Relaxed structures from a DFT study of the etch step (*N)2(*NH)Si(SH) + HF(g) → (*N)2SiF(SH) + *NH2 (HF breaking the Si-N back bond (to *NH)) on β-Si3N4(0001) with 6.0 NH2 and 6.0 NH per nm²

They can include metastable forms, forms that only their symmetry keeps from distorting, and reference structures, such as a clean host or a free molecule. Many lattices were held, and may come from another functional. Learned potentials proposed many of the starting structures, and made any amorphous part.

A slab (1 F, 45 H, 68 N, 1 S and 45 Si atoms), relaxed in r2SCAN+rVV10 with the first 60 atoms held:
160
Lattice="13.1581 0 0 -6.5791 11.3953 0 0 0 25" pbc="T T F"
H 10.907 0.976 6
H 6.859 1.361 6
H 1.971 1.461 6
H 4.328 4.775 6
H 0.28 5.159 6
H 8.55 5.26 6
H -2.251 8.573 6
H 6.859 8.958 6
H 1.971 9.058 6
H 4.546 1.866 6.36
H -0.657 2.727 6.36
H 9.269 3.005 6.359
H -2.033 5.664 6.36
H 5.922 6.525 6.36
H 2.689 6.803 6.359
H 4.546 9.463 6.36
H -0.657 10.323 6.36
H -3.89 10.602 6.359
N 8.772 0 7.197
Si 10.487 0.212 7.197
Si 7.731 1.379 7.197
Si 1.52 2.207 7.197
N -0.203 2.392 7.197
N 4.609 2.426 7.197
N 8.752 2.779 7.197
N 2.193 3.798 7.197
Si 3.908 4.011 7.197
Si 1.152 5.177 7.197
Si 8.099 6.006 7.197
N -1.97 6.225 7.197
N 6.376 6.191 7.197
N 2.173 6.577 7.197
N -4.386 7.597 7.197
Si -2.672 7.809 7.197
Si 7.731 8.975 7.197
Si 1.52 9.804 7.197
N -0.203 9.989 7.197
N 4.609 10.023 7.197
N -4.406 10.375 7.197
N 4.386 0 8.649
N 10.985 1.02 8.649
N 1.97 1.372 8.649
N 6.783 1.406 8.649
Si 5.059 1.591 8.649
Si -1.152 2.42 8.649
Si 9.251 3.586 8.649
N -2.193 3.799 8.649
N 4.406 4.818 8.649
N 0.203 5.205 8.649
N 8.549 5.171 8.649
Si -1.52 5.389 8.649
Si 5.427 6.218 8.649
Si 2.672 7.384 8.649
N 4.386 7.597 8.649
N -2.173 8.617 8.649
N 1.97 8.969 8.649
N 6.782 9.003 8.649
Si 5.059 9.188 8.649
Si -1.152 10.017 8.649
Si -3.908 11.183 8.649
N 8.771 0.002 10.128
Si 10.489 0.192 10.098
Si 7.736 1.392 10.104
Si 1.516 2.205 10.102
N -0.21 2.39 10.095
N 4.613 2.409 10.098
N 8.758 2.789 10.091
N 2.195 3.791 10.122
Si 3.916 3.999 10.1
Si 1.16 5.183 10.108
Si 8.086 6.009 10.105
N -1.955 6.221 10.09
N 6.36 6.187 10.093
N 2.177 6.589 10.093
N -4.387 7.601 10.119
Si -2.667 7.801 10.102
Si 7.737 8.987 10.102
Si 1.501 9.807 10.101
N -0.224 9.992 10.098
N 4.62 10.01 10.096
N -4.404 10.398 10.098
Si -1.214 2.421 11.491
Si 9.24 3.614 11.545
Si -1.499 5.391 11.544
Si 2.676 7.411 11.544
N 11.002 0.99 11.56
N 1.915 1.367 11.587
N 6.802 1.426 11.565
Si 5.081 1.589 11.562
N -2.196 3.807 11.57
N 4.398 4.805 11.55
N 0.22 5.187 11.568
N 8.529 5.179 11.553
Si 5.42 6.2 11.558
N 4.393 7.594 11.634
N -2.172 8.591 11.561
N 1.952 8.978 11.55
N 6.796 9.02 11.555
Si 5.08 9.178 11.558
Si -1.17 9.997 11.562
Si -3.914 11.186 11.568
N 4.382 0.003 11.655
N 4.542 2.469 12.927
N 8.806 2.706 12.918
N -2.016 6.225 12.93
N 6.413 6.183 12.944
N 2.182 6.566 12.931
N -0.164 10.01 12.942
N 4.548 10.026 12.944
N -4.398 10.295 12.942
Si 10.467 0.201 13.022
Si 7.746 1.377 13.027
Si 1.555 2.256 13.024
N -0.234 2.416 12.998
Si 3.879 4.045 13.018
Si -2.68 7.789 13.025
Si 7.726 8.925 13.019
Si 1.53 9.798 13.02
N 2.159 3.829 13.125
Si 1.142 5.233 13.058
Si 8.109 5.985 13.05
N 8.778 7.574 13.145
N 2.186 11.389 13.165
H -0.637 1.588 13.557
H -0.696 3.151 13.617
H 2.921 6.536 13.633
H 6.064 6.838 13.645
H 4.104 9.382 13.602
H -3.62 10.206 13.601
H -0.506 10.679 13.632
H 4.281 1.85 13.691
H 9.414 2.943 13.703
H -2.084 5.573 13.715
N 11.19 0.967 14.391
N 6.751 1.335 14.435
N 4.268 4.922 14.438
N -2.252 8.691 14.431
N 6.732 8.843 14.418
N 2.099 8.991 14.435
H 1.668 0.125 14.506
N 8.434 5.176 14.525
H 6.128 2.112 14.605
F -1.964 3.71 14.567
H 7.901 4.32 14.629
N 0.341 5.378 14.557
H -0.148 6.264 14.638
H 1.801 8.043 14.617
H -1.278 8.912 14.582
H 6.056 9.57 14.596
H 10.989 1.934 14.686
H 5.228 5.131 14.669
H 9.393 4.953 14.783
S 1.976 1.376 14.918
H -0.318 4.662 14.87
H 11.365 0.373 15.189
H 7.239 1.077 15.284
H 3.702 4.723 15.252
H -2.703 8.384 15.284
H 7.172 8.501 15.261
H 2.071 9.553 15.277

A slab (1 F, 45 H, 68 N, 1 S and 45 Si atoms), relaxed in r2SCAN+rVV10 with the first 60 atoms held:
160
Lattice="13.1581 0 0 -6.5791 11.3953 0 0 0 25" pbc="T T F"
H 10.907 0.976 6
H 6.859 1.361 6
H 1.971 1.461 6
H 4.328 4.775 6
H 0.28 5.159 6
H 8.55 5.26 6
H -2.251 8.573 6
H 6.859 8.958 6
H 1.971 9.058 6
H 4.546 1.866 6.36
H -0.657 2.727 6.36
H 9.269 3.005 6.359
H -2.033 5.664 6.36
H 5.922 6.525 6.36
H 2.689 6.803 6.359
H 4.546 9.463 6.36
H -0.657 10.323 6.36
H -3.89 10.602 6.359
N 8.772 0 7.197
Si 10.487 0.212 7.197
Si 7.731 1.379 7.197
Si 1.52 2.207 7.197
N -0.203 2.392 7.197
N 4.609 2.426 7.197
N 8.752 2.779 7.197
N 2.193 3.798 7.197
Si 3.908 4.011 7.197
Si 1.152 5.177 7.197
Si 8.099 6.006 7.197
N -1.97 6.225 7.197
N 6.376 6.191 7.197
N 2.173 6.577 7.197
N -4.386 7.597 7.197
Si -2.672 7.809 7.197
Si 7.731 8.975 7.197
Si 1.52 9.804 7.197
N -0.203 9.989 7.197
N 4.609 10.023 7.197
N -4.406 10.375 7.197
N 4.386 0 8.649
N 10.985 1.02 8.649
N 1.97 1.372 8.649
N 6.783 1.406 8.649
Si 5.059 1.591 8.649
Si -1.152 2.42 8.649
Si 9.251 3.586 8.649
N -2.193 3.799 8.649
N 4.406 4.818 8.649
N 0.203 5.205 8.649
N 8.549 5.171 8.649
Si -1.52 5.389 8.649
Si 5.427 6.218 8.649
Si 2.672 7.384 8.649
N 4.386 7.597 8.649
N -2.173 8.617 8.649
N 1.97 8.969 8.649
N 6.782 9.003 8.649
Si 5.059 9.188 8.649
Si -1.152 10.017 8.649
Si -3.908 11.183 8.649
Si 10.489 0.191 10.092
Si 7.741 1.374 10.094
N -0.21 2.383 10.093
N 4.621 2.42 10.091
N 8.766 2.779 10.093
N 2.194 3.786 10.122
Si 3.906 4.004 10.094
Si 1.163 5.173 10.095
Si 8.086 6.013 10.099
N -1.958 6.215 10.092
N 6.363 6.194 10.089
N 2.168 6.588 10.09
N -4.384 7.601 10.127
Si -2.665 7.801 10.102
Si 7.738 8.992 10.1
Si 1.496 9.799 10.101
N -0.227 9.992 10.099
N 4.619 10.011 10.093
N -4.412 10.407 10.102
N 2.197 11.385 10.117
Si 1.527 2.187 10.166
N 6.805 1.376 11.54
Si 5.091 1.605 11.548
Si -1.195 2.408 11.491
Si 9.241 3.602 11.542
N 4.373 4.85 11.519
N 0.219 5.175 11.548
N 8.533 5.171 11.549
Si -1.495 5.393 11.548
Si 5.408 6.218 11.54
N 6.772 8.965 11.535
Si 5.066 9.174 11.549
N 10.985 0.995 11.557
N -2.195 3.803 11.631
Si 2.654 7.392 11.553
N 4.37 7.6 11.645
N -2.175 8.601 11.554
N 1.942 8.967 11.552
Si -1.182 10.015 11.561
Si -3.938 11.213 11.582
N 4.376 0.02 11.672
N 1.937 1.392 11.677
N 4.726 2.579 12.894
N 8.748 2.711 12.914
N 6.407 6.193 12.927
N -2.014 6.259 12.921
N 2.148 6.533 12.941
N -0.174 9.996 12.943
N 4.561 10.038 12.941
N -4.451 10.248 12.881
Si 10.443 0.194 13.004
Si 7.714 1.355 13.012
N -0.211 2.398 12.959
Si 3.911 4.068 12.988
Si 1.162 5.146 13.011
Si 8.098 5.986 13.013
Si -2.695 7.829 13.019
Si 7.695 8.905 12.998
Si 1.517 9.789 13.014
N 2.216 3.793 13.137
N 2.171 11.382 13.147
N 8.765 7.56 13.178
Si 1.619 2.183 13.34
H -0.414 3.279 13.47
H -0.719 1.735 13.604
H -2.349 5.623 13.64
H 2.907 6.484 13.624
H 6.066 6.85 13.631
H 4.116 9.395 13.601
H -0.53 10.637 13.65
H 4.499 2.016 13.709
H -3.896 10.374 13.719
H 9.159 3.083 13.761
H 3.834 0.356 14.093
N 11.101 0.962 14.419
N 0.12 5.023 14.373
N 4.284 4.968 14.418
N 8.598 5.129 14.447
N -2.247 8.694 14.435
N 6.706 8.832 14.415
N 2.101 8.984 14.424
N 6.776 1.306 14.455
H 6.041 9.585 14.524
H 5.253 5.158 14.625
H -0.488 5.793 14.606
H 1.802 8.033 14.591
H -1.27 8.867 14.62
H 6.153 2.056 14.712
H 7.989 4.37 14.732
S 2.91 1.026 14.809
H 10.591 1.692 14.896
F 0.939 2.421 14.945
H 11.536 0.353 15.098
H 0.477 4.519 15.173
H 3.791 4.625 15.234
H 8.722 5.755 15.234
H 7.212 0.883 15.261
H -2.769 8.506 15.278
H 7.242 8.711 15.266
H 2.083 9.535 15.272

A slab (1 F, 45 H, 68 N, 1 S and 45 Si atoms), relaxed in r2SCAN+rVV10 with the first 60 atoms held:
160
Lattice="13.1581 0 0 -6.5791 11.3953 0 0 0 25" pbc="T T F"
H 10.907 0.976 6
H 6.859 1.361 6
H 1.971 1.461 6
H 4.328 4.775 6
H 0.28 5.159 6
H 8.55 5.26 6
H -2.251 8.573 6
H 6.859 8.958 6
H 1.971 9.058 6
H 4.546 1.866 6.36
H -0.657 2.727 6.36
H 9.269 3.005 6.359
H -2.033 5.664 6.36
H 5.922 6.525 6.36
H 2.689 6.803 6.359
H 4.546 9.463 6.36
H -0.657 10.323 6.36
H -3.89 10.602 6.359
N 8.772 0 7.197
Si 10.487 0.212 7.197
Si 7.731 1.379 7.197
Si 1.52 2.207 7.197
N -0.203 2.392 7.197
N 4.609 2.426 7.197
N 8.752 2.779 7.197
N 2.193 3.798 7.197
Si 3.908 4.011 7.197
Si 1.152 5.177 7.197
Si 8.099 6.006 7.197
N -1.97 6.225 7.197
N 6.376 6.191 7.197
N 2.173 6.577 7.197
N -4.386 7.597 7.197
Si -2.672 7.809 7.197
Si 7.731 8.975 7.197
Si 1.52 9.804 7.197
N -0.203 9.989 7.197
N 4.609 10.023 7.197
N -4.406 10.375 7.197
N 4.386 0 8.649
N 10.985 1.02 8.649
N 1.97 1.372 8.649
N 6.783 1.406 8.649
Si 5.059 1.591 8.649
Si -1.152 2.42 8.649
Si 9.251 3.586 8.649
N -2.193 3.799 8.649
N 4.406 4.818 8.649
N 0.203 5.205 8.649
N 8.549 5.171 8.649
Si -1.52 5.389 8.649
Si 5.427 6.218 8.649
Si 2.672 7.384 8.649
N 4.386 7.597 8.649
N -2.173 8.617 8.649
N 1.97 8.969 8.649
N 6.782 9.003 8.649
Si 5.059 9.188 8.649
Si -1.152 10.017 8.649
Si -3.908 11.183 8.649
Si 10.487 0.189 10.093
Si 7.745 1.377 10.093
N -0.207 2.382 10.089
N 4.62 2.423 10.09
N 8.768 2.782 10.092
N 2.195 3.789 10.124
Si 3.908 4.009 10.095
Si 1.161 5.174 10.098
Si 8.085 6.013 10.096
N -1.954 6.215 10.096
N 6.362 6.196 10.088
N 2.165 6.59 10.093
N -4.383 7.599 10.114
Si -2.665 7.802 10.104
Si 7.736 8.984 10.097
Si 1.498 9.798 10.102
N -0.225 9.991 10.099
N 4.615 10.01 10.092
N -4.408 10.401 10.107
N 2.197 11.385 10.121
Si 1.533 2.192 10.16
N 6.81 1.38 11.538
Si 5.097 1.61 11.544
Si -1.211 2.416 11.471
Si 9.231 3.606 11.55
N 4.365 4.864 11.516
N 8.529 5.172 11.542
Si 5.412 6.226 11.543
N 6.766 8.949 11.524
Si 5.064 9.177 11.547
N 10.983 0.997 11.558
N 10.96 3.803 11.649
N 0.216 5.154 11.552
Si -1.497 5.397 11.558
Si 2.65 7.39 11.561
N -2.19 8.613 11.555
N 1.945 8.969 11.555
Si -1.178 10.01 11.562
Si -3.925 11.204 11.58
N 4.386 0.023 11.671
N 1.971 1.397 11.669
N 4.365 7.604 11.658
N -0.182 2.31 12.915
N 4.754 2.605 12.879
N 8.733 2.727 12.926
N 6.411 6.186 12.928
N -1.994 6.274 12.928
N 2.132 6.523 12.944
N -0.165 10.003 12.941
N 4.587 10.066 12.934
N -4.496 10.288 12.895
Si 10.447 0.213 13.021
Si 7.716 1.36 13.009
Si 3.93 4.085 12.993
Si 1.146 5.13 13.022
Si 8.109 5.99 13.013
Si -2.701 7.83 13.034
Si 7.686 8.91 12.991
Si 1.526 9.791 13.019
N 8.756 7.576 13.133
N 2.233 3.796 13.16
N 2.176 11.386 13.167
H -0.442 1.415 13.323
Si 1.692 2.178 13.31
H -0.517 3.009 13.595
H -2.359 5.645 13.643
H 2.884 6.49 13.636
H 6.063 6.832 13.637
H 4.202 9.429 13.633
H 4.656 2.067 13.731
H 9.442 2.77 13.654
H -0.522 10.639 13.652
H -4.293 10.712 13.798
H 3.959 0.399 14.039
N 0.112 4.97 14.383
N 4.308 4.97 14.426
N 8.681 5.181 14.424
N 6.721 8.848 14.422
N 2.104 8.979 14.425
N 10.858 1.089 14.467
N 6.764 1.297 14.452
N -2.218 8.52 14.528
H 5.28 5.152 14.632
H -0.523 5.714 14.628
H 1.792 8.034 14.597
H -1.242 8.776 14.595
H 6.087 9.615 14.597
H 8.306 4.275 14.663
S 3.025 1.019 14.787
H 6.269 2.119 14.767
H 11.771 1.131 14.902
F 0.941 2.261 14.891
H -2.788 9.259 14.918
H 7.207 0.832 15.233
H 10.165 0.957 15.193
H 0.498 4.493 15.186
H 3.808 4.642 15.243
H 8.796 5.77 15.237
H 7.253 8.625 15.254
H 2.117 9.527 15.274

A slab (1 F, 45 H, 68 N, 1 S and 45 Si atoms), relaxed in r2SCAN+rVV10 with the first 60 atoms held:
160
Lattice="13.1581 0 0 -6.5791 11.3953 0 0 0 25" pbc="T T F"
H 10.907 0.976 6
H 6.859 1.361 6
H 1.971 1.461 6
H 4.328 4.775 6
H 0.28 5.159 6
H 8.55 5.26 6
H -2.251 8.573 6
H 6.859 8.958 6
H 1.971 9.058 6
H 4.546 1.866 6.36
H -0.657 2.727 6.36
H 9.269 3.005 6.359
H -2.033 5.664 6.36
H 5.922 6.525 6.36
H 2.689 6.803 6.359
H 4.546 9.463 6.36
H -0.657 10.323 6.36
H -3.89 10.602 6.359
N 8.772 0 7.197
Si 10.487 0.212 7.197
Si 7.731 1.379 7.197
Si 1.52 2.207 7.197
N -0.203 2.392 7.197
N 4.609 2.426 7.197
N 8.752 2.779 7.197
N 2.193 3.798 7.197
Si 3.908 4.011 7.197
Si 1.152 5.177 7.197
Si 8.099 6.006 7.197
N -1.97 6.225 7.197
N 6.376 6.191 7.197
N 2.173 6.577 7.197
N -4.386 7.597 7.197
Si -2.672 7.809 7.197
Si 7.731 8.975 7.197
Si 1.52 9.804 7.197
N -0.203 9.989 7.197
N 4.609 10.023 7.197
N -4.406 10.375 7.197
N 4.386 0 8.649
N 10.985 1.02 8.649
N 1.97 1.372 8.649
N 6.783 1.406 8.649
Si 5.059 1.591 8.649
Si -1.152 2.42 8.649
Si 9.251 3.586 8.649
N -2.193 3.799 8.649
N 4.406 4.818 8.649
N 0.203 5.205 8.649
N 8.549 5.171 8.649
Si -1.52 5.389 8.649
Si 5.427 6.218 8.649
Si 2.672 7.384 8.649
N 4.386 7.597 8.649
N -2.173 8.617 8.649
N 1.97 8.969 8.649
N 6.782 9.003 8.649
Si 5.059 9.188 8.649
Si -1.152 10.017 8.649
Si -3.908 11.183 8.649
Si 10.482 0.199 10.097
Si 7.732 1.39 10.1
N -0.215 2.37 10.108
N 4.615 2.421 10.079
N 8.737 2.794 10.085
Si 3.914 4.01 10.096
Si 1.157 5.174 10.109
Si 8.084 6.018 10.093
N -1.936 6.232 10.087
N 6.365 6.217 10.081
N 2.178 6.581 10.091
N -4.382 7.598 10.118
Si -2.662 7.8 10.102
Si 7.731 8.975 10.098
Si 1.505 9.792 10.105
N -0.215 9.976 10.094
N 4.611 10.013 10.091
N -4.408 10.38 10.089
N 2.18 11.391 10.138
Si 1.524 2.19 10.184
N 2.204 3.791 10.163
N 10.958 1.013 11.547
Si 5.062 1.547 11.49
Si -1.249 2.459 11.512
Si 9.215 3.633 11.53
N 10.909 3.856 11.54
N 4.444 4.838 11.528
Si -1.492 5.403 11.547
Si 5.434 6.255 11.54
N 6.784 8.991 11.545
Si -3.894 11.15 11.543
N 2.084 1.374 11.647
N 6.781 1.442 11.567
N 0.227 5.167 11.568
N 8.486 5.185 11.55
Si 2.656 7.371 11.564
N -2.178 8.589 11.559
N 1.94 8.953 11.564
Si 5.069 9.194 11.552
Si -1.159 9.97 11.551
N -2.173 11.363 11.611
N 4.372 7.611 11.652
N 4.408 2.427 12.853
N -0.413 2.611 12.936
N 8.763 2.742 12.917
N -1.99 6.262 12.933
N 6.418 6.253 12.933
N 2.191 6.417 12.913
N -0.156 10.012 12.933
N 4.568 10.071 12.929
N -4.405 10.289 12.911
Si 10.468 0.239 13.02
Si 7.75 1.377 13.005
Si 3.962 4.138 13.008
Si 1.159 5.026 13.042
Si 8.111 6.018 13.02
Si -2.687 7.818 13.046
Si 7.718 8.954 13.013
Si 1.534 9.795 13.022
N 8.766 7.597 13.152
N 2.177 11.388 13.178
H 0.005 1.8 13.345
Si 2.474 2.007 13.287
N 2.31 3.739 13.281
H 9.525 2.7 13.596
H -0.712 3.273 13.639
H -2.351 5.629 13.646
H 6.087 6.944 13.609
H 4.206 9.435 13.64
H 4.967 2.132 13.655
H 2.879 6.492 13.659
H -0.603 10.521 13.687
H -4.012 10.655 13.779
F 1.236 1.387 14.224
N 6.773 1.496 14.442
N 4.554 4.83 14.444
N 8.668 5.199 14.423
N 2.079 8.94 14.417
N 6.733 8.906 14.431
N 10.832 1.1 14.474
N 0.182 5.064 14.457
H 5.502 5.165 14.528
N -2.172 8.495 14.537
H 8.445 4.234 14.607
H -0.417 5.86 14.619
H 1.74 7.996 14.551
H -1.175 8.646 14.622
H 6.133 9.705 14.588
H 11.78 1.348 14.715
H 6.665 2.43 14.822
H 4.77 0.86 14.88
H -2.662 9.297 14.914
S 3.449 0.913 15.123
H 7.04 0.876 15.195
H 10.351 0.724 15.282
H 4.16 4.466 15.301
H 0.616 4.727 15.305
H 8.799 5.751 15.258
H 7.261 8.692 15.269
H 2.079 9.454 15.286

A slab (1 F, 45 H, 68 N, 1 S and 45 Si atoms), relaxed in r2SCAN+rVV10 with the first 60 atoms held:
160
Lattice="13.1581 0 0 -6.5791 11.3953 0 0 0 25" pbc="T T F"
H 10.907 0.976 6
H 6.859 1.361 6
H 1.971 1.461 6
H 4.328 4.775 6
H 0.28 5.159 6
H 8.55 5.26 6
H -2.251 8.573 6
H 6.859 8.958 6
H 1.971 9.058 6
H 4.546 1.866 6.36
H -0.657 2.727 6.36
H 9.269 3.005 6.359
H -2.033 5.664 6.36
H 5.922 6.525 6.36
H 2.689 6.803 6.359
H 4.546 9.463 6.36
H -0.657 10.323 6.36
H -3.89 10.602 6.359
N 8.772 0 7.197
Si 10.487 0.212 7.197
Si 7.731 1.379 7.197
Si 1.52 2.207 7.197
N -0.203 2.392 7.197
N 4.609 2.426 7.197
N 8.752 2.779 7.197
N 2.193 3.798 7.197
Si 3.908 4.011 7.197
Si 1.152 5.177 7.197
Si 8.099 6.006 7.197
N -1.97 6.225 7.197
N 6.376 6.191 7.197
N 2.173 6.577 7.197
N -4.386 7.597 7.197
Si -2.672 7.809 7.197
Si 7.731 8.975 7.197
Si 1.52 9.804 7.197
N -0.203 9.989 7.197
N 4.609 10.023 7.197
N -4.406 10.375 7.197
N 4.386 0 8.649
N 10.985 1.02 8.649
N 1.97 1.372 8.649
N 6.783 1.406 8.649
Si 5.059 1.591 8.649
Si -1.152 2.42 8.649
Si 9.251 3.586 8.649
N -2.193 3.799 8.649
N 4.406 4.818 8.649
N 0.203 5.205 8.649
N 8.549 5.171 8.649
Si -1.52 5.389 8.649
Si 5.427 6.218 8.649
Si 2.672 7.384 8.649
N 4.386 7.597 8.649
N -2.173 8.617 8.649
N 1.97 8.969 8.649
N 6.782 9.003 8.649
Si 5.059 9.188 8.649
Si -1.152 10.017 8.649
Si -3.908 11.183 8.649
N 8.772 -0.001 10.13
Si 10.49 0.197 10.093
Si 7.737 1.389 10.102
Si 1.509 2.207 10.102
N -0.217 2.386 10.094
N 4.618 2.41 10.097
N 8.757 2.791 10.095
N 2.192 3.795 10.123
Si 3.913 3.997 10.1
Si 1.159 5.188 10.105
Si 8.087 6.009 10.106
N -1.959 6.214 10.095
N 6.36 6.19 10.093
N 2.178 6.592 10.092
N -4.385 7.6 10.123
Si -2.665 7.797 10.102
Si 7.74 8.987 10.101
Si 1.503 9.805 10.102
N -0.221 9.987 10.097
N 4.62 10.012 10.095
N -4.401 10.394 10.095
N 10.985 1.006 11.55
Si -1.175 2.418 11.539
Si 2.668 7.405 11.549
N 1.943 1.373 11.571
N 6.799 1.403 11.558
Si 5.079 1.583 11.557
Si 9.239 3.615 11.55
N -2.197 3.803 11.624
N 4.402 4.801 11.55
N 0.222 5.213 11.562
N 8.533 5.187 11.56
Si -1.495 5.384 11.55
Si 5.411 6.202 11.551
N 4.386 7.598 11.639
N -2.165 8.589 11.561
N 1.955 8.982 11.557
N 6.797 9.015 11.554
Si 5.081 9.178 11.552
Si -1.166 9.999 11.56
Si -3.915 11.193 11.561
N -2.196 11.393 11.652
N -0.183 2.417 12.933
N 4.572 2.462 12.932
N 8.752 2.723 12.919
N -2.007 6.241 12.938
N 6.405 6.199 12.931
N 2.169 6.542 12.928
N -0.159 10.016 12.942
N 4.563 10.046 12.936
N -4.406 10.305 12.934
Si 10.461 0.211 12.981
Si 7.724 1.373 13.026
Si 1.51 2.238 13.009
Si 3.897 4.032 13.021
Si 1.151 5.181 13.042
Si 8.094 6.002 13.045
Si -2.683 7.81 13.024
Si 7.725 8.938 13.019
Si 1.532 9.8 13.025
N 2.189 3.803 13.147
N 8.772 0.003 13.198
N 8.777 7.582 13.157
H 2.905 6.519 13.634
H 6.047 6.838 13.641
H 4.133 9.409 13.61
H -3.653 10.263 13.622
H -0.511 10.677 13.634
H 4.263 1.835 13.673
H -0.592 3 13.661
H 9.301 2.978 13.736
H -2.213 5.592 13.69
N 6.742 1.318 14.442
N 4.304 4.919 14.436
N -2.251 8.703 14.433
N 6.735 8.856 14.423
N 2.098 8.975 14.434
H 12.07 0.932 14.525
N 11.053 1.004 14.473
N 0.312 5.24 14.527
N 8.37 5.211 14.542
H 6.096 2.077 14.612
H 7.908 4.314 14.628
H 5.27 5.123 14.647
H 1.786 8.022 14.575
H -1.274 8.901 14.597
H 6.054 9.574 14.613
H 1.575 0.151 14.654
H 10.884 2.338 14.745
H -0.435 5.903 14.663
S 1.997 1.398 14.937
H 9.296 5.11 14.937
F 10.824 3.39 14.963
H 0.191 4.426 15.109
H 10.666 0.503 15.272
H 7.223 1.05 15.29
H 3.771 4.684 15.262
H -2.723 8.42 15.282
H 7.171 8.495 15.26
H 2.017 9.511 15.289

A slab (1 F, 45 H, 68 N, 1 S and 45 Si atoms), relaxed in r2SCAN+rVV10 with the first 60 atoms held:
160
Lattice="13.1581 0 0 -6.5791 11.3953 0 0 0 25" pbc="T T F"
H 10.907 0.976 6
H 6.859 1.361 6
H 1.971 1.461 6
H 4.328 4.775 6
H 0.28 5.159 6
H 8.55 5.26 6
H -2.251 8.573 6
H 6.859 8.958 6
H 1.971 9.058 6
H 4.546 1.866 6.36
H -0.657 2.727 6.36
H 9.269 3.005 6.359
H -2.033 5.664 6.36
H 5.922 6.525 6.36
H 2.689 6.803 6.359
H 4.546 9.463 6.36
H -0.657 10.323 6.36
H -3.89 10.602 6.359
N 8.772 0 7.197
Si 10.487 0.212 7.197
Si 7.731 1.379 7.197
Si 1.52 2.207 7.197
N -0.203 2.392 7.197
N 4.609 2.426 7.197
N 8.752 2.779 7.197
N 2.193 3.798 7.197
Si 3.908 4.011 7.197
Si 1.152 5.177 7.197
Si 8.099 6.006 7.197
N -1.97 6.225 7.197
N 6.376 6.191 7.197
N 2.173 6.577 7.197
N -4.386 7.597 7.197
Si -2.672 7.809 7.197
Si 7.731 8.975 7.197
Si 1.52 9.804 7.197
N -0.203 9.989 7.197
N 4.609 10.023 7.197
N -4.406 10.375 7.197
N 4.386 0 8.649
N 10.985 1.02 8.649
N 1.97 1.372 8.649
N 6.783 1.406 8.649
Si 5.059 1.591 8.649
Si -1.152 2.42 8.649
Si 9.251 3.586 8.649
N -2.193 3.799 8.649
N 4.406 4.818 8.649
N 0.203 5.205 8.649
N 8.549 5.171 8.649
Si -1.52 5.389 8.649
Si 5.427 6.218 8.649
Si 2.672 7.384 8.649
N 4.386 7.597 8.649
N -2.173 8.617 8.649
N 1.97 8.969 8.649
N 6.782 9.003 8.649
Si 5.059 9.188 8.649
Si -1.152 10.017 8.649
Si -3.908 11.183 8.649
N 8.771 -0.001 10.132
Si 10.489 0.197 10.093
Si 7.736 1.39 10.102
Si 1.509 2.207 10.102
N -0.217 2.385 10.093
N 4.618 2.41 10.097
N 8.756 2.791 10.095
N 2.193 3.794 10.123
Si 3.913 3.997 10.1
Si 1.159 5.187 10.106
Si 8.087 6.01 10.105
N -1.959 6.214 10.095
N 6.36 6.19 10.093
N 2.178 6.592 10.092
N -4.385 7.601 10.122
Si -2.665 7.798 10.102
Si 7.74 8.988 10.1
Si 1.502 9.804 10.101
N -0.222 9.987 10.097
N 4.62 10.012 10.095
N -4.401 10.394 10.095
N 10.984 1.006 11.549
Si -1.175 2.419 11.538
Si 9.24 3.616 11.549
Si -1.495 5.384 11.55
Si 2.668 7.405 11.549
N 1.942 1.373 11.572
N 6.799 1.405 11.559
Si 5.078 1.584 11.557
N -2.197 3.803 11.622
N 4.402 4.801 11.55
N 0.223 5.212 11.562
N 8.534 5.187 11.56
Si 5.411 6.203 11.551
N 4.386 7.599 11.638
N -2.166 8.591 11.561
N 1.955 8.981 11.557
N 6.797 9.017 11.554
Si 5.081 9.178 11.552
Si -1.167 9.999 11.56
Si -3.915 11.193 11.562
N -2.196 11.393 11.653
N -0.184 2.418 12.931
N 4.568 2.462 12.933
N 8.755 2.722 12.918
N -2.01 6.241 12.934
N 6.404 6.203 12.931
N 2.17 6.544 12.93
N -0.159 10.017 12.942
N 4.563 10.047 12.936
N -4.402 10.303 12.934
Si 10.461 0.211 12.98
Si 7.725 1.374 13.026
Si 1.509 2.239 13.01
Si 3.894 4.033 13.02
Si 1.152 5.184 13.043
Si 8.093 6.002 13.044
Si -2.684 7.808 13.024
Si 7.725 8.938 13.019
Si 1.532 9.8 13.025
N 2.187 3.804 13.145
N 8.772 0.003 13.199
N 8.776 7.582 13.158
H 2.911 6.513 13.631
H 6.047 6.843 13.639
H 4.135 9.411 13.611
H -3.643 10.251 13.616
H -0.51 10.679 13.634
H 4.254 1.835 13.671
H -0.603 2.983 13.666
H 9.307 2.975 13.733
H -2.184 5.6 13.702
N 6.742 1.327 14.442
N 4.302 4.922 14.434
N -2.249 8.699 14.434
N 6.735 8.857 14.422
N 2.099 8.978 14.435
H 12.068 0.925 14.531
N 11.052 1.006 14.473
N 8.369 5.207 14.539
N 0.323 5.276 14.535
H 1.6 0.144 14.635
H 6.088 2.081 14.596
H 7.89 4.318 14.625
H 5.268 5.125 14.647
H -0.372 6.001 14.643
H 1.797 8.022 14.574
H -1.273 8.903 14.595
H 6.057 9.577 14.614
H 10.898 2.342 14.742
S 1.99 1.397 14.937
H 9.295 5.089 14.929
F 10.86 3.398 14.955
H 0.057 4.456 15.061
H 10.656 0.511 15.27
H 7.227 1.084 15.296
H 3.763 4.698 15.26
H -2.724 8.424 15.283
H 7.165 8.485 15.257
H 2.009 9.512 15.29
